Relaxed structures from a DFT study of these cases:
- the etch step (*Si)(*SiH)SiH2 + H(g) → (*SiH)SiH3 + *Si• (H• breaking the Si-Si back bond; once the site has reacted with 1 H2) on Si(110), with one H on each top Si atom
- the etch step H(g) → H (on the site's own Si), with the surface's Si-Si (the named bond) parted (the first reaction of H• near the Si-Si back bond of (*Si)(*SiH)SiH2; once the site has reacted with 1 H2) on Si(110), with one H on each top Si atom

They can include metastable forms, forms that only their symmetry keeps from distorting, and reference structures, such as a clean host or a free molecule. Many lattices were held, and may come from another functional. Learned potentials proposed many of the starting structures, and made any amorphous part.

A slab (26 H and 60 Si atoms), relaxed in r2SCAN+rVV10 with the first 24 atoms held:
86
Lattice="11.531 0 0 0 10.8715 0 0 0 22.5" pbc="T T F"
H 0 0.874 6
H 3.844 0.874 6
H 7.687 0.874 6
H 1.922 3.203 6
H 5.766 3.203 6
H 9.609 3.203 6
H 0 6.309 6
H 3.844 6.309 6
H 7.687 6.309 6
H 1.922 8.639 6
H 5.766 8.639 6
H 9.609 8.639 6
Si 0 0 7.214
Si 3.844 0 7.214
Si 7.687 0 7.214
Si 1.922 4.077 7.214
Si 5.766 4.077 7.214
Si 9.609 4.077 7.214
Si 0 5.436 7.214
Si 3.844 5.436 7.214
Si 7.687 5.436 7.214
Si 1.922 9.513 7.214
Si 5.766 9.513 7.214
Si 9.609 9.513 7.214
Si 0.008 1.368 9.12
Si 3.843 1.361 9.125
Si 7.686 1.363 9.123
Si 1.926 2.724 9.124
Si 5.767 2.722 9.136
Si 9.608 2.716 9.127
Si 3.844 6.797 9.128
Si 7.685 6.791 9.137
Si 11.525 6.79 9.123
Si 1.913 8.145 9.119
Si 5.766 8.151 9.122
Si 9.609 8.153 9.126
Si 0.011 0.023 11.04
Si 7.688 0 11.033
Si 1.926 4.084 11.04
Si 9.603 4.076 11.046
Si 3.847 5.438 11.047
Si 11.524 5.431 11.04
Si 1.91 9.49 11.039
Si 5.763 9.516 11.031
Si 9.628 9.544 11.02
Si 3.824 10.842 11.019
Si 5.761 4.077 11.066
Si 7.689 5.436 11.066
Si 3.809 1.3 12.94
Si 5.727 2.657 12.942
Si 7.722 6.86 12.941
Si 1.927 8.109 12.949
Si 9.64 8.216 12.941
Si 7.672 1.35 12.953
Si 11.523 1.405 12.95
Si 1.931 2.725 12.952
Si 9.57 2.74 12.978
Si 3.88 6.775 12.979
Si 11.518 6.789 12.953
Si 5.777 8.167 12.952
Si 0.03 0.037 14.841
Si 1.888 9.477 14.84
Si 7.678 0.006 14.87
Si 1.922 4.102 14.855
Si 9.576 4.112 14.893
Si 3.873 5.403 14.895
Si 11.528 5.411 14.854
Si 5.771 9.513 14.869
Si 9.638 9.596 14.857
Si 3.809 10.792 14.855
Si 5.361 3.596 15.052
Si 8.089 5.92 15.05
H 4.546 2.581 15.768
H 8.905 6.934 15.768
H 6.602 3.697 15.853
H 6.849 5.819 15.852
H 3.74 0.727 16.106
H 0.071 0.889 16.069
H 7.663 0.893 16.073
H 1.908 3.229 16.068
H 9.558 3.26 16.12
H 0.012 6.283 16.068
H 3.889 6.255 16.122
H 1.848 8.625 16.068
H 5.787 8.625 16.072
H 9.706 8.79 16.107

A slab (27 H and 60 Si atoms, net moment 1 μB), relaxed in r2SCAN+rVV10 with the first 24 atoms held:
87
Lattice="11.531 0 0 0 10.8715 0 0 0 25" pbc="T T F"
H 0 0.874 6
H 3.844 0.874 6
H 7.687 0.874 6
H 1.922 3.203 6
H 5.766 3.203 6
H 9.609 3.203 6
H 0 6.31 6
H 3.844 6.31 6
H 7.687 6.31 6
H 1.922 8.639 6
H 5.766 8.639 6
H 9.609 8.639 6
Si 0 0 7.214
Si 3.844 0 7.214
Si 7.687 0 7.214
Si 1.922 4.077 7.214
Si 5.766 4.077 7.214
Si 9.609 4.077 7.214
Si 0 5.436 7.214
Si 3.844 5.436 7.214
Si 7.687 5.436 7.214
Si 1.922 9.513 7.214
Si 5.766 9.513 7.214
Si 9.609 9.513 7.214
Si 0.008 1.361 9.124
Si 3.843 1.36 9.13
Si 7.684 1.36 9.129
Si 1.926 2.722 9.125
Si 5.765 2.719 9.125
Si 9.611 2.714 9.125
Si 0 6.794 9.125
Si 3.843 6.789 9.145
Si 7.684 6.8 9.118
Si 1.922 8.149 9.129
Si 5.759 8.154 9.128
Si 9.61 8.15 9.121
Si 1.921 4.08 11.042
Si 5.768 4.083 11.043
Si 9.607 4.081 11.034
Si -0.001 5.438 11.044
Si 7.69 5.442 11.029
Si 5.753 9.511 11.048
Si 9.617 9.524 11.024
Si 0.009 10.869 11.036
Si 3.833 10.867 11.045
Si 7.682 10.862 11.041
Si 3.846 5.432 11.08
Si 1.922 9.492 11.057
Si 11.517 1.366 12.944
Si 1.908 2.718 12.95
Si 5.753 2.659 12.886
Si 9.59 2.712 12.941
Si 7.715 6.839 12.911
Si 9.634 8.182 12.94
Si 7.679 1.349 12.964
Si 3.825 1.356 12.969
Si 0.002 6.794 12.964
Si 3.879 6.757 13.034
Si 1.944 8.131 12.988
Si 5.771 8.157 12.971
Si 9.557 4.067 14.847
H 6.472 4.736 14.806
Si 7.74 5.515 14.819
Si 11.521 0.013 14.855
Si 1.833 4.068 14.856
Si 11.461 5.405 14.856
Si 1.905 9.54 14.873
Si 5.76 9.523 14.879
Si 9.611 9.53 14.862
Si 3.836 10.865 14.879
Si 7.683 10.862 14.878
Si 3.557 5.629 15.101
H 2.909 6.702 15.919
H 7.769 6.388 16.025
H 3.839 0.868 16.091
H 7.687 0.871 16.086
H 11.522 0.885 16.068
H 1.815 3.177 16.057
H 9.538 3.216 16.074
H 11.479 6.261 16.081
H 5.754 8.643 16.089
H 9.627 8.647 16.067
H 1.865 8.721 16.119
H 5.356 3.23 16.272
Si 4.843 4.546 16.73
H 5.938 5.337 17.338
H 3.814 4.3 17.78

A slab (27 H and 60 Si atoms, net moment 1 μB), relaxed in r2SCAN+rVV10 with the first 24 atoms held:
87
Lattice="11.531 0 0 0 10.8715 0 0 0 25" pbc="T T F"
H 0 0.874 6
H 3.844 0.874 6
H 7.687 0.874 6
H 1.922 3.203 6
H 5.766 3.203 6
H 9.609 3.203 6
H 0 6.309 6
H 3.844 6.309 6
H 7.687 6.309 6
H 1.922 8.639 6
H 5.766 8.639 6
H 9.609 8.639 6
Si 0 0 7.214
Si 3.844 0 7.214
Si 7.687 0 7.214
Si 1.922 4.077 7.214
Si 5.766 4.077 7.214
Si 9.609 4.077 7.214
Si 0 5.436 7.214
Si 3.844 5.436 7.214
Si 7.687 5.436 7.214
Si 1.922 9.513 7.214
Si 5.766 9.513 7.214
Si 9.609 9.513 7.214
Si 0.008 1.361 9.123
Si 3.842 1.359 9.13
Si 7.685 1.359 9.128
Si 1.925 2.722 9.124
Si 5.765 2.717 9.124
Si 9.612 2.713 9.124
Si 0 6.795 9.124
Si 3.842 6.789 9.143
Si 7.684 6.801 9.116
Si 1.923 8.15 9.129
Si 5.759 8.153 9.127
Si 9.61 8.151 9.121
Si 1.92 4.08 11.04
Si 5.768 4.085 11.04
Si 9.607 4.08 11.033
Si -0.001 5.438 11.043
Si 7.691 5.441 11.025
Si 5.753 9.509 11.048
Si 9.617 9.524 11.024
Si 0.009 10.868 11.035
Si 3.833 10.866 11.044
Si 7.682 10.861 11.039
Si 3.845 5.432 11.078
Si 1.923 9.492 11.058
Si 11.517 1.363 12.943
Si 1.906 2.718 12.948
Si 5.753 2.651 12.874
Si 9.592 2.711 12.94
Si 7.714 6.837 12.908
Si 9.633 8.18 12.94
Si 7.682 1.347 12.963
Si 3.822 1.355 12.969
Si 0.001 6.794 12.964
Si 3.879 6.755 13.033
Si 1.944 8.129 12.989
Si 5.77 8.155 12.971
Si 9.558 4.067 14.846
H 6.473 4.71 14.772
Si 7.733 5.503 14.81
Si 11.52 0.011 14.855
Si 1.829 4.068 14.853
Si 11.459 5.407 14.855
Si 1.905 9.538 14.875
Si 5.76 9.523 14.878
Si 9.61 9.528 14.862
Si 3.836 10.864 14.878
Si 7.683 10.86 14.877
Si 3.562 5.62 15.097
H 2.931 6.692 15.929
H 7.738 6.37 16.02
H 3.84 0.868 16.089
H 7.688 0.872 16.082
H 11.519 0.884 16.068
H 1.811 3.176 16.053
H 9.541 3.215 16.073
H 11.478 6.262 16.081
H 5.754 8.643 16.088
H 9.623 8.646 16.068
H 1.869 8.72 16.122
H 5.349 3.189 16.21
Si 4.847 4.497 16.7
H 5.951 5.264 17.322
H 3.822 4.234 17.749
